Relaxed structures from a DFT study of a single Cu adatom on Cu(111) with Ni in a quarter of its top layer

They can include metastable forms and reference structures, such as a clean host or a free molecule. Learned potentials proposed many of the starting structures, and made any amorphous part.

A clean slab (Cu60Ni4), relaxed in r2SCAN+rVV10 with the first 32 atoms held:
64
Lattice="10.0709 0 0 5.0354 8.7217 0 0 0 21.7" pbc="T T F"
Cu 1.259 0.727 2
Cu 3.777 0.727 2
Cu 6.294 0.727 2
Cu 8.812 0.727 2
Cu 2.518 2.907 2
Cu 5.035 2.907 2
Cu 7.553 2.907 2
Cu 10.071 2.907 2
Cu 3.777 5.088 2
Cu 6.294 5.088 2
Cu 8.812 5.088 2
Cu 11.33 5.088 2
Cu 5.035 7.268 2
Cu 7.553 7.268 2
Cu 10.071 7.268 2
Cu 12.589 7.268 2
Cu 2.518 1.454 4.056
Cu 5.035 1.454 4.056
Cu 7.553 1.454 4.056
Cu 10.071 1.454 4.056
Cu 3.777 3.634 4.056
Cu 6.294 3.634 4.056
Cu 8.812 3.634 4.056
Cu 11.33 3.634 4.056
Cu 5.035 5.814 4.056
Cu 7.553 5.814 4.056
Cu 10.071 5.814 4.056
Cu 12.589 5.814 4.056
Cu 6.294 7.995 4.056
Cu 8.812 7.995 4.056
Cu 11.33 7.995 4.056
Cu 13.848 7.995 4.056
Cu 0.001 0.001 6.101
Cu 2.517 0.001 6.101
Cu 5.037 0.001 6.101
Cu 7.552 0.001 6.101
Cu 1.259 2.179 6.101
Cu 3.777 2.18 6.103
Cu 6.294 2.179 6.101
Cu 8.812 2.18 6.103
Cu 2.519 4.361 6.101
Cu 5.034 4.361 6.101
Cu 7.554 4.361 6.101
Cu 10.07 4.361 6.101
Cu 3.777 6.54 6.101
Cu 6.294 6.541 6.103
Cu 8.812 6.54 6.101
Cu 11.33 6.541 6.103
Ni 1.259 0.727 8.061
Cu 3.777 0.725 8.14
Ni 6.294 0.727 8.061
Cu 8.812 0.725 8.14
Cu 2.517 2.908 8.14
Cu 5.037 2.908 8.14
Cu 7.552 2.908 8.14
Cu 10.072 2.908 8.14
Ni 3.777 5.088 8.061
Cu 6.294 5.086 8.14
Ni 8.812 5.088 8.061
Cu 11.33 5.086 8.14
Cu 5.034 7.269 8.14
Cu 7.554 7.269 8.14
Cu 10.07 7.269 8.14
Cu 12.59 7.269 8.14

A clean slab (Cu60Ni4), relaxed in PBEsol with the first 32 atoms held:
64
Lattice="10.08 0 0 5.04 8.7295 0 0 0 21.7195" pbc="T T F"
Cu 1.26 0.727 2.002
Cu 3.78 0.727 2.002
Cu 6.3 0.727 2.002
Cu 8.82 0.727 2.002
Cu 2.52 2.91 2.002
Cu 5.04 2.91 2.002
Cu 7.56 2.91 2.002
Cu 10.08 2.91 2.002
Cu 3.78 5.092 2.002
Cu 6.3 5.092 2.002
Cu 8.82 5.092 2.002
Cu 11.34 5.092 2.002
Cu 5.04 7.275 2.002
Cu 7.56 7.275 2.002
Cu 10.08 7.275 2.002
Cu 12.6 7.275 2.002
Cu 2.52 1.455 4.059
Cu 5.04 1.455 4.059
Cu 7.56 1.455 4.059
Cu 10.08 1.455 4.059
Cu 3.78 3.637 4.059
Cu 6.3 3.637 4.059
Cu 8.82 3.637 4.059
Cu 11.34 3.637 4.059
Cu 5.04 5.82 4.059
Cu 7.56 5.82 4.059
Cu 10.08 5.82 4.059
Cu 12.6 5.82 4.059
Cu 6.3 8.002 4.059
Cu 8.82 8.002 4.059
Cu 11.34 8.002 4.059
Cu 13.86 8.002 4.059
Cu 0.001 0 6.104
Cu 2.519 0 6.104
Cu 5.041 0 6.104
Cu 7.559 0 6.104
Cu 1.26 2.182 6.104
Cu 3.78 2.182 6.105
Cu 6.3 2.182 6.104
Cu 8.82 2.182 6.105
Cu 2.521 4.365 6.104
Cu 5.039 4.365 6.104
Cu 7.561 4.365 6.104
Cu 10.079 4.365 6.104
Cu 3.78 6.546 6.104
Cu 6.3 6.547 6.105
Cu 8.82 6.546 6.104
Cu 11.34 6.547 6.105
Ni 1.26 0.727 8.065
Cu 3.78 0.726 8.143
Ni 6.3 0.727 8.065
Cu 8.82 0.726 8.143
Cu 2.519 2.911 8.143
Cu 5.041 2.911 8.143
Cu 7.559 2.911 8.143
Cu 10.081 2.911 8.143
Ni 3.78 5.092 8.065
Cu 6.3 5.091 8.143
Ni 8.82 5.092 8.065
Cu 11.34 5.091 8.143
Cu 5.039 7.275 8.143
Cu 7.561 7.275 8.143
Cu 10.079 7.275 8.143
Cu 12.601 7.275 8.143

A clean slab (Cu60Ni4), relaxed in RPBE with the first 32 atoms held:
64
Lattice="10.3891 0 0 5.1946 8.9972 0 0 0 22.3857" pbc="T T F"
Cu 1.299 0.75 2.063
Cu 3.896 0.75 2.063
Cu 6.493 0.75 2.063
Cu 9.091 0.75 2.063
Cu 2.597 2.999 2.063
Cu 5.194 2.999 2.063
Cu 7.792 2.999 2.063
Cu 10.389 2.999 2.063
Cu 3.896 5.248 2.063
Cu 6.493 5.248 2.063
Cu 9.091 5.248 2.063
Cu 11.688 5.248 2.063
Cu 5.195 7.498 2.063
Cu 7.792 7.498 2.063
Cu 10.389 7.498 2.063
Cu 12.986 7.498 2.063
Cu 2.597 1.5 4.184
Cu 5.195 1.5 4.184
Cu 7.792 1.5 4.184
Cu 10.389 1.5 4.184
Cu 3.896 3.749 4.184
Cu 6.493 3.749 4.184
Cu 9.091 3.749 4.184
Cu 11.688 3.749 4.184
Cu 5.195 5.998 4.184
Cu 7.792 5.998 4.184
Cu 10.389 5.998 4.184
Cu 12.986 5.998 4.184
Cu 6.493 8.248 4.184
Cu 9.091 8.248 4.184
Cu 11.688 8.248 4.184
Cu 14.285 8.248 4.184
Cu 0.002 0.001 6.287
Cu 2.596 0.001 6.287
Cu 5.196 0.001 6.287
Cu 7.79 0.001 6.287
Cu 1.299 2.248 6.287
Cu 3.896 2.249 6.288
Cu 6.493 2.248 6.287
Cu 9.091 2.249 6.288
Cu 2.599 4.5 6.287
Cu 5.193 4.5 6.287
Cu 7.793 4.5 6.287
Cu 10.388 4.5 6.287
Cu 3.896 6.746 6.287
Cu 6.493 6.748 6.288
Cu 9.091 6.746 6.287
Cu 11.688 6.748 6.288
Ni 1.299 0.75 8.297
Ni 6.493 0.75 8.297
Ni 3.896 5.248 8.297
Ni 9.091 5.248 8.297
Cu 3.896 0.748 8.388
Cu 9.091 0.748 8.388
Cu 2.596 3 8.388
Cu 5.196 3 8.388
Cu 7.791 3 8.388
Cu 10.39 3 8.388
Cu 6.493 5.247 8.388
Cu 11.688 5.247 8.388
Cu 5.193 7.498 8.388
Cu 7.793 7.498 8.388
Cu 10.388 7.498 8.388
Cu 12.988 7.498 8.388
